Relaxed structures: I4/mmm ZrH2(101) on P212121 BeO2H2(011)

7 cells of ZrH2(101) on 2 of BeO2H2(011), with [31-3] along [100]; the film is strained by +4.6% and +1.5% in the plane and −2.6% along its normal. The learned potential PET-MAD placed the film on the substrate, for up to three pairs of terminations. DFT then relaxed up to 6 Å on each side of the interface, with the rest of the substrate held and the rest of the film rigid, and the same atoms of each slab alone.

The interface (32 Be, 120 H, 64 O and 28 Zr atoms), relaxed in r2SCAN+rVV10:
244
Lattice="-8.8638 0 0 -4.4319 -8.3211 0 0 0 40.32" pbc="T T F"
H -9.549 -2.441 7.103
H -5.117 -2.441 7.103
H -7.865 -0.892 7.235
H -3.433 -0.892 7.235
O -10.369 -2.91 7.278
O -5.937 -2.91 7.278
H -9.989 -4.054 7.79
H -5.558 -4.054 7.79
O -7.933 -1.278 8.106
O -3.501 -1.278 8.106
H -10.53 -7.539 8.382
H -6.098 -7.539 8.382
O -9.573 -7.581 8.478
O -5.142 -7.581 8.478
O -9.766 -4.904 8.482
O -5.334 -4.904 8.482
Be -6.751 -2.329 8.526
Be -2.319 -2.329 8.526
Be -8.966 -6.167 8.64
Be -4.534 -6.167 8.64
H -8.318 -3.813 9.009
H -3.886 -3.813 9.009
Be -8.971 -0.615 9.167
Be -4.539 -0.615 9.167
O -12 -6.188 9.304
O -7.568 -6.188 9.304
O -7.435 -3.563 9.34
O -3.003 -3.563 9.34
Be -10.98 -4.924 9.541
Be -6.548 -4.924 9.541
O -5.771 -1.557 9.597
O -1.339 -1.557 9.597
H -11.98 -6.946 9.919
H -7.548 -6.946 9.919
H -7.217 -0.675 10.401
H -2.785 -0.675 10.401
H -5.577 -1.967 10.457
H -1.145 -1.967 10.457
O -8.095 -0.268 10.522
O -3.664 -0.268 10.522
O -10.373 -5.116 11.044
O -5.941 -5.116 11.044
H -7.847 -3.448 11.072
H -3.415 -3.448 11.072
H -9.483 -4.739 11.177
H -5.051 -4.739 11.177
H -9.888 -6.796 11.605
H -5.456 -6.796 11.605
O -8.043 -3.845 11.943
O -3.611 -3.845 11.943
Be -8.705 -0.393 12.031
Be -4.274 -0.393 12.031
O -9.684 -7.441 12.313
O -5.253 -7.441 12.313
O -9.603 -1.755 12.277
O -5.171 -1.755 12.277
Be -11.238 -4.8 12.406
Be -6.806 -4.8 12.406
H -6.064 -1.466 12.563
H -1.632 -1.466 12.563
H -8.28 -6.413 12.841
H -3.848 -6.413 12.841
Be -9.022 -3.079 12.998
Be -4.59 -3.079 12.998
O -11.819 -6.124 13.127
O -7.387 -6.124 13.127
O -7.468 -0.438 13.091
O -3.037 -0.438 13.091
Be -10.921 -7.486 13.373
Be -6.489 -7.486 13.373
O -10.259 -4.034 13.461
O -5.827 -4.034 13.461
H -7.672 -1.083 13.798
H -3.24 -1.083 13.798
H -7.232 -3.141 14.194
H -2.8 -3.141 14.194
H -10.056 -4.426 14.335
H -5.624 -4.426 14.335
O -8.124 -2.763 14.345
O -3.692 -2.763 14.345
O -10.34 -7.62 14.875
O -5.908 -7.62 14.875
H -7.84 -5.957 14.885
H -3.408 -5.957 14.885
H -9.448 -7.242 15.026
H -5.016 -7.242 15.026
H -5.456 -0.978 15.422
H -1.024 -0.978 15.422
O -8.043 -6.349 15.759
O -3.611 -6.349 15.759
Be -8.706 -2.897 15.847
Be -4.274 -2.897 15.847
O -9.603 -4.258 16.093
O -5.171 -4.258 16.093
O -9.684 -1.624 16.13
O -5.253 -1.624 16.13
Be -11.238 -7.303 16.222
Be -6.806 -7.303 16.222
H -10.496 -3.97 16.38
H -6.064 -3.97 16.38
H -8.28 -0.596 16.657
H -3.848 -0.596 16.657
Be -9.022 -5.583 16.814
Be -4.59 -5.583 16.814
O -7.468 -2.942 16.907
O -3.037 -2.942 16.907
O -7.387 -0.307 16.943
O -2.955 -0.307 16.943
Be -6.489 -1.669 17.189
Be -2.058 -1.669 17.189
O -10.259 -6.537 17.277
O -5.827 -6.537 17.277
H -7.672 -3.581 17.615
H -3.242 -3.565 17.627
H -11.683 -5.66 18.037
H -7.253 -5.637 18.035
H -5.62 -6.963 18.128
H -10.07 -6.926 18.154
O -8.145 -5.258 18.153
O -3.714 -5.3 18.195
O -5.838 -1.779 18.676
O -1.44 -1.751 18.699
H -7.794 -0.085 18.739
H -7.746 -8.311 18.784
H -9.415 -1.361 18.811
H -4.962 -1.372 18.775
H -9.76 -3.379 19.272
H -5.22 -3.432 19.362
Be -8.786 -5.41 19.627
O -7.952 -0.496 19.606
Be -4.336 -5.468 19.692
O -3.438 -0.323 19.688
O -9.82 -4.173 19.84
O -9.664 -6.768 19.863
O -5.357 -4.237 19.891
O -5.152 -6.833 19.988
Be -6.706 -1.439 20.024
Be -2.287 -1.378 20.072
H -10.537 -6.502 20.202
H -6.06 -6.619 20.266
Be -6.707 -4.165 20.612
Be -2.279 -4.119 20.62
O -2.954 -2.746 20.64
Be -4.483 -8.117 20.745
Be -8.973 -7.987 20.684
O -7.546 -5.431 20.669
O -7.345 -2.78 20.661
O -3.077 -5.43 20.761
H -8.272 -2.761 20.92
O -5.64 -0.786 21.053
H -3.765 -2.66 21.154
O -1.258 -0.787 21.175
H -7.799 -6.02 21.436
H -3.24 -5.992 21.546
H -11.462 -8.021 21.65
H -0.985 -1.365 21.911
O -12.352 -7.831 21.987
O -8.291 -7.396 22.038
H -5.712 -0.975 22.013
H -7.44 -7.843 22.162
H -10.801 -6.487 23.565
H -7.63 -5.333 23.645
H -10.232 -3.017 23.609
H -7.011 -1.873 23.572
H -5.248 -7.75 23.739
H -4.504 -4.234 23.652
H -3.836 -0.832 23.728
Zr -12.085 -8.19 24.199
Zr -8.905 -7.032 24.236
Zr -8.332 -3.418 24.411
Zr -5.781 -5.784 24.508
Zr -2.57 -4.627 24.456
Zr -5.158 -2.257 24.474
Zr -1.927 -1.09 24.495
H -5.685 -0.287 24.936
H -6.96 -7.445 24.985
H -3.768 -6.263 24.966
H -9.458 -5.091 24.965
H -6.353 -3.854 25.011
H -3.156 -2.701 25.021
H -8.8 -1.46 24.972
H -11.825 -8.261 26.356
H -8.672 -7.103 26.354
H -11.179 -4.73 26.438
H -8.027 -3.517 26.414
H -5.492 -5.919 26.473
H -4.86 -2.334 26.456
H -1.68 -1.149 26.469
Zr -6.716 -7.522 27.114
Zr -3.512 -6.353 27.096
Zr -9.188 -5.158 27.074
Zr -6.046 -3.962 27.107
Zr -2.87 -2.781 27.117
Zr -8.544 -1.579 27.081
Zr -5.423 -0.387 27.07
H -4.713 -7.962 27.702
H -10.403 -6.764 27.692
H -7.25 -5.574 27.715
H -4.068 -4.404 27.722
H -9.747 -3.205 27.715
H -6.597 -2.002 27.712
H -3.456 -0.834 27.712
H -6.372 -7.685 29.13
H -12.07 -6.496 29.13
H -8.904 -5.308 29.13
H -5.739 -4.119 29.13
H -2.573 -2.93 29.13
H -8.271 -1.742 29.13
H -5.106 -0.553 29.13
Zr -4.412 -8.111 29.753
Zr -10.11 -6.922 29.753
Zr -6.945 -5.733 29.753
Zr -3.779 -4.544 29.753
Zr -9.477 -3.356 29.753
Zr -6.312 -2.167 29.753
Zr -3.146 -0.978 29.753
H -8.138 -7.377 30.443
H -4.972 -6.188 30.443
H -10.67 -5 30.443
H -7.505 -3.811 30.443
H -4.339 -2.622 30.443
H -1.173 -1.434 30.443
H -6.872 -0.245 30.443
H -13.054 -8.319 31.855
H -9.888 -7.13 31.855
H -6.723 -5.941 31.855
H -3.557 -4.753 31.855
H -9.255 -3.564 31.855
H -6.09 -2.375 31.855
H -2.924 -1.187 31.855
Zr -7.912 -7.577 32.428
Zr -4.746 -6.388 32.428
Zr -10.444 -5.199 32.428
Zr -7.278 -4.01 32.428
Zr -4.113 -2.822 32.428
Zr -0.947 -1.633 32.428
Zr -6.645 -0.444 32.428
H -5.997 -7.981 33.228
H -11.696 -6.792 33.228
H -8.53 -5.604 33.228
H -5.364 -4.415 33.228
H -2.199 -3.226 33.228
H -7.897 -2.038 33.228
H -4.731 -0.849 33.228

The strained slab of I4/mmm ZrH2(101) alone (56 H and 28 Zr atoms), relaxed in r2SCAN+rVV10:
84
Lattice="-8.8638 0 0 -4.4319 -8.3211 0 0 0 23.04" pbc="T T F"
H -5.219 -7.659 6.699
H -10.918 -6.47 6.699
H -7.752 -5.281 6.699
H -4.586 -4.093 6.699
H -10.284 -2.904 6.699
H -7.119 -1.715 6.699
H -3.953 -0.526 6.699
Zr -12.173 -8.072 7.508
Zr -9.007 -6.883 7.508
Zr -5.841 -5.695 7.508
Zr -2.676 -4.506 7.508
Zr -8.374 -3.317 7.508
Zr -5.209 -2.128 7.508
Zr -2.043 -0.94 7.508
H -7.028 -7.318 8.062
H -3.862 -6.129 8.062
H -9.56 -4.941 8.062
H -6.395 -3.752 8.062
H -3.229 -2.563 8.062
H -8.927 -1.375 8.062
H -5.762 -0.186 8.062
H -11.921 -8.2 9.502
H -8.755 -7.012 9.502
H -5.589 -5.823 9.502
H -11.287 -4.634 9.502
H -8.122 -3.446 9.502
H -4.956 -2.257 9.502
H -1.791 -1.068 9.502
Zr -6.767 -7.456 10.18
Zr -3.602 -6.268 10.18
Zr -9.3 -5.079 10.18
Zr -6.134 -3.89 10.18
Zr -2.969 -2.702 10.18
Zr -8.667 -1.513 10.18
Zr -5.501 -0.324 10.18
H -4.808 -7.887 10.801
H -10.507 -6.698 10.801
H -7.341 -5.509 10.801
H -4.175 -4.32 10.801
H -9.873 -3.132 10.801
H -6.708 -1.943 10.801
H -3.542 -0.754 10.801
H -6.532 -7.644 12.223
H -12.23 -6.455 12.223
H -9.064 -5.266 12.223
H -5.899 -4.077 12.223
H -2.733 -2.889 12.223
H -8.431 -1.7 12.223
H -5.266 -0.511 12.223
Zr -4.572 -8.069 12.846
Zr -10.27 -6.88 12.846
Zr -7.105 -5.691 12.846
Zr -3.939 -4.503 12.846
Zr -9.637 -3.314 12.846
Zr -6.472 -2.125 12.846
Zr -3.306 -0.937 12.846
H -8.298 -7.336 13.536
H -5.132 -6.147 13.536
H -10.83 -4.958 13.536
H -7.665 -3.769 13.536
H -4.499 -2.581 13.536
H -1.333 -1.392 13.536
H -7.032 -0.203 13.536
H -13.214 -8.277 14.948
H -10.048 -7.089 14.948
H -6.883 -5.9 14.948
H -3.717 -4.711 14.948
H -9.415 -3.522 14.948
H -6.249 -2.334 14.948
H -3.084 -1.145 14.948
Zr -8.072 -7.535 15.521
Zr -4.906 -6.346 15.521
Zr -10.604 -5.157 15.521
Zr -7.438 -3.969 15.521
Zr -4.273 -2.78 15.521
Zr -1.107 -1.591 15.521
Zr -6.805 -0.403 15.521
H -6.157 -7.939 16.321
H -11.856 -6.751 16.321
H -8.69 -5.562 16.321
H -5.524 -4.373 16.321
H -2.359 -3.185 16.321
H -8.057 -1.996 16.321
H -4.891 -0.807 16.321
